Relaxed point defects in SnCd14Se16 (Cm)

Each is one defect in a periodic cell, named by the atoms that it adds and removes. Nearby atoms may have rearranged, and its site needn't be the most stable one. Unless it was free, the lattice is the bulk crystal's, which may come from another functional.

One interstitial Cu atom (Cd28CuSe32Sn2, net moment 0.8 μB), relaxed in r2SCAN+rVV10 with the lattice free:
63
Lattice="12.1034 0 -0.0151 0.0143 8.5634 8.5935 0.0143 -8.5634 8.5935" pbc="T T T"
Sn 0.031 0.034 0.082
Se 7.572 0.034 2.129
Cd 2.95 -2.064 2.193
Cd 2.95 2.132 2.193
Se 1.281 0.034 2.285
Cd 9.13 -2.087 2.407
Cd 9.13 2.155 2.407
Cd 6.008 0.034 4.245
Cd 5.996 -4.305 4.337
Cd 12 -4.094 4.339
Se 4.498 -2.119 4.335
Se 10.801 -1.813 4.332
Se 10.801 1.881 4.332
Se 4.498 2.187 4.335
Cd 12 4.162 4.339
Se 1.313 0.034 6.211
Cd 9.212 -2.142 6.338
Cd 9.212 2.21 6.338
Se 7.599 0.034 6.4
Cd 3.11 -6.304 6.451
Se 1.516 -4.235 6.471
Se 7.585 -4.231 6.473
Cd 2.911 -1.965 6.466
Cd 2.911 2.033 6.466
Se 1.516 4.303 6.471
Se 7.585 4.299 6.473
Cd 3.11 6.372 6.451
Cd 0.073 0.034 8.486
Cd 6.083 -8.529 8.559
Se 10.611 -6.453 8.622
Cd 6.096 -4.277 8.639
Cd 0.057 -4.189 8.643
Se 4.519 -2.106 8.637
Se 10.565 -2.099 8.627
Se 4.519 2.173 8.637
Se 10.565 2.167 8.627
Cd 0.057 4.257 8.643
Cd 6.096 4.345 8.639
Se 10.611 6.521 8.623
Se 4.526 -6.393 8.661
Sn 6.149 0.034 8.682
Se 4.526 6.461 8.661
Se 1.502 0.034 10.747
Se 7.597 -4.274 10.796
Se 1.512 -4.237 10.82
Cd 9.075 -2.088 10.793
Cd 9.075 2.155 10.793
Se 1.512 4.304 10.82
Se 7.597 4.342 10.796
Cd 3.048 -2.098 10.901
Cd 3.048 2.166 10.901
Se 7.478 0.034 11.031
Cd 6.011 -4.19 12.93
Se 10.619 -2.143 12.934
Se 4.655 -1.938 12.949
Cd 12.066 0.034 12.853
Se 4.655 2.006 12.949
Se 10.619 2.211 12.934
Cu 6.048 0.034 12.957
Se 7.445 0.034 14.911
Cd 9.009 -2.039 15.005
Cd 9.009 2.107 15.005
Se 1.507 0.034 15.126
